Relaxed structures: Ag(111) on NbN(110) (rock salt structure)

The metal film is strained to fit the substrate, and the learned potential PET-MAD placed it. DFT then relaxed the substrate's upper half and the film's two nearest planes, with the rest of the film rigid.

The substrate's slab alone (42 N and 42 Nb atoms), relaxed in r2SCAN+rVV10:
84
Lattice="-6.2269 4.4031 0 -9.3404 -8.8062 0 0 0 28.1748" pbc="T T F"
N -9.341 -6.612 5.5
N -12.454 -2.209 5.5
N -9.341 -2.209 5.5
N -6.227 -2.209 5.5
N -3.114 -2.209 5.5
N -6.227 2.194 5.5
N -3.114 2.194 5.5
Nb -9.341 -8.784 5.72
Nb -12.454 -4.381 5.72
Nb -9.341 -4.381 5.72
Nb -6.227 -4.381 5.72
Nb -9.341 0.022 5.72
Nb -6.227 0.022 5.72
Nb -3.114 0.022 5.72
Nb -10.897 -6.817 6.86
Nb -7.784 -6.816 6.86
Nb -10.897 -2.413 6.86
Nb -7.784 -2.413 6.86
Nb -4.67 -2.413 6.86
Nb -7.784 1.99 6.86
Nb -4.67 1.99 6.86
N -14.011 -4.669 7.06
N -10.897 -4.669 7.06
N -7.784 -4.669 7.06
N -10.897 -0.266 7.06
N -7.784 -0.266 7.06
N -4.67 -0.266 7.06
N -1.557 -0.266 7.06
N -9.34 -6.605 8.599
Nb -12.454 -4.403 8.599
Nb -9.34 -4.403 8.599
Nb -6.227 -4.403 8.599
N -12.454 -2.202 8.599
N -9.34 -2.202 8.599
N -6.227 -2.202 8.599
N -3.113 -2.202 8.599
Nb -9.34 0 8.599
Nb -6.227 0 8.599
Nb -3.113 0 8.599
Nb 0 0 8.599
N -6.227 2.202 8.599
N -3.113 2.202 8.599
Nb -10.899 -2.488 10.027
Nb -7.779 -2.445 10.05
Nb -4.657 1.908 10.024
Nb -10.902 -6.859 10.054
Nb -7.807 -6.807 10.073
N -13.998 -4.649 10.108
Nb -4.688 -2.454 10.05
N -10.898 -0.261 10.123
Nb -7.782 1.966 10.053
N -10.89 -4.656 10.189
N -7.784 -4.621 10.188
N -4.669 -0.264 10.186
N -7.785 -0.229 10.165
N -1.549 -0.245 10.176
N -12.431 -2.375 11.649
N -3.125 2.028 11.642
N -9.327 -6.69 11.662
N -9.359 -2.472 11.652
N -6.253 -2.359 11.657
N -3.111 -2.364 11.661
N -6.204 2.039 11.651
Nb -12.523 -4.574 11.843
Nb -9.387 -0.22 11.811
Nb -6.134 4.262 11.809
Nb -6.142 -4.574 11.853
Nb -3.082 -0.173 11.906
Nb -6.26 -0.149 11.891
Nb -9.335 -4.57 12.028
Nb -10.904 -7.047 13.045
Nb -4.694 -2.601 13.046
Nb -7.767 2.013 13.042
Nb -7.745 -7.018 13.07
N -10.933 -4.603 13.125
N -7.738 -4.588 13.117
Nb -10.907 -2.138 13.092
Nb -7.795 -2.077 13.075
N -4.672 -0.187 13.074
Nb -4.643 2.259 13.07
N -1.507 -0.28 13.329
N -7.814 -0.05 13.379
N -13.991 -4.595 13.501
N -10.898 -0.158 13.489

The substrate's slab alone (42 N and 42 Nb atoms), relaxed in r2SCAN+rVV10:
84
Lattice="-6.2269 4.4031 0 -9.3404 -8.8062 0 0 0 28.1748" pbc="T T F"
N -9.341 -6.612 5.5
N -12.454 -2.209 5.5
N -9.341 -2.209 5.5
N -6.227 -2.209 5.5
N -3.114 -2.209 5.5
N -6.227 2.194 5.5
N -3.114 2.194 5.5
Nb -9.341 -8.784 5.72
Nb -12.454 -4.381 5.72
Nb -9.341 -4.381 5.72
Nb -6.227 -4.381 5.72
Nb -9.341 0.022 5.72
Nb -6.227 0.022 5.72
Nb -3.114 0.022 5.72
Nb -10.897 -6.817 6.86
Nb -7.784 -6.816 6.86
Nb -10.897 -2.413 6.86
Nb -7.784 -2.413 6.86
Nb -4.67 -2.413 6.86
Nb -7.784 1.99 6.86
Nb -4.67 1.99 6.86
N -14.011 -4.669 7.06
N -10.897 -4.669 7.06
N -7.784 -4.669 7.06
N -10.897 -0.266 7.06
N -7.784 -0.266 7.06
N -4.67 -0.266 7.06
N -1.557 -0.266 7.06
N -9.34 -6.605 8.599
Nb -12.454 -4.403 8.599
Nb -9.34 -4.403 8.599
Nb -6.227 -4.403 8.599
N -12.454 -2.202 8.599
N -9.34 -2.202 8.599
N -6.227 -2.202 8.599
N -3.113 -2.202 8.599
Nb -9.34 0 8.599
Nb -6.227 0 8.599
Nb -3.113 0 8.599
Nb 0 0 8.599
N -6.227 2.202 8.599
N -3.113 2.202 8.599
Nb -10.896 -6.856 10.043
Nb -7.782 -6.856 10.043
Nb -10.897 -2.453 10.043
Nb -7.782 -2.452 10.043
Nb -4.67 -2.453 10.043
Nb -7.782 1.951 10.043
Nb -4.67 1.951 10.043
N -14.011 -4.645 10.177
N -10.898 -4.645 10.177
N -7.785 -4.645 10.177
N -10.898 -0.242 10.177
N -7.785 -0.242 10.177
N -4.671 -0.242 10.177
N -1.558 -0.242 10.177
N -9.342 -6.879 11.646
N -12.455 -2.476 11.647
N -9.342 -2.476 11.646
N -6.228 -2.477 11.647
N -3.115 -2.475 11.646
N -6.228 1.927 11.647
N -3.115 1.927 11.646
Nb -12.459 -4.655 11.911
Nb -9.345 -4.655 11.911
Nb -6.232 -4.655 11.911
Nb -9.345 -0.251 11.911
Nb -6.232 -0.252 11.91
Nb -3.118 -0.252 11.911
Nb -6.232 4.151 11.91
Nb -10.9 -6.707 13.028
Nb -7.787 -6.707 13.028
Nb -10.9 -2.303 13.028
Nb -7.787 -2.303 13.028
Nb -4.673 -2.304 13.028
Nb -7.787 2.1 13.028
Nb -4.673 2.1 13.028
N -14.013 -4.494 13.279
N -10.899 -4.494 13.279
N -7.786 -4.494 13.279
N -10.899 -0.091 13.279
N -7.786 -0.091 13.279
N -4.673 -0.091 13.279
N -1.559 -0.091 13.279

The strained film alone (52 Ag atoms), relaxed in r2SCAN+rVV10:
52
Lattice="-6.2269 4.4031 0 -9.3404 -8.8062 0 0 0 28.1748" pbc="T T F"
Ag -10.29 -5.949 15.603
Ag -7.415 -5.61 15.603
Ag -14.84 -3.917 15.603
Ag -11.966 -3.578 15.603
Ag -9.092 -3.239 15.603
Ag -6.218 -2.901 15.603
Ag -3.344 -2.562 15.603
Ag -10.768 -0.869 15.603
Ag -7.895 -0.53 15.603
Ag -5.021 -0.191 15.603
Ag -2.147 0.147 15.603
Ag -6.697 2.18 15.603
Ag -3.823 2.518 15.603
Ag -11.617 -6.986 17.921
Ag -8.743 -6.648 17.921
Ag -13.293 -4.616 17.921
Ag -10.42 -4.277 17.921
Ag -7.546 -3.938 17.921
Ag -4.672 -3.599 17.921
Ag -12.096 -1.906 17.921
Ag -9.222 -1.567 17.921
Ag -6.348 -1.228 17.921
Ag -3.474 -0.89 17.921
Ag -0.6 -0.551 17.921
Ag -8.025 1.142 17.921
Ag -5.151 1.481 17.921
Ag -10.079 -7.7 20.227
Ag -11.755 -5.329 20.227
Ag -8.881 -4.99 20.227
Ag -6.007 -4.652 20.227
Ag -13.432 -2.958 20.227
Ag -10.558 -2.619 20.227
Ag -7.684 -2.281 20.227
Ag -4.81 -1.942 20.227
Ag -1.936 -1.603 20.227
Ag -9.36 0.09 20.227
Ag -6.486 0.429 20.227
Ag -3.612 0.767 20.227
Ag -5.289 3.138 20.227
Ag -10.238 -6.006 22.58
Ag -7.364 -5.668 22.58
Ag -14.789 -3.974 22.58
Ag -11.915 -3.636 22.58
Ag -9.041 -3.297 22.58
Ag -6.167 -2.958 22.58
Ag -3.293 -2.619 22.58
Ag -10.717 -0.926 22.58
Ag -7.843 -0.587 22.58
Ag -4.969 -0.249 22.58
Ag -2.095 0.09 22.58
Ag -6.646 2.122 22.58
Ag -3.772 2.461 22.58
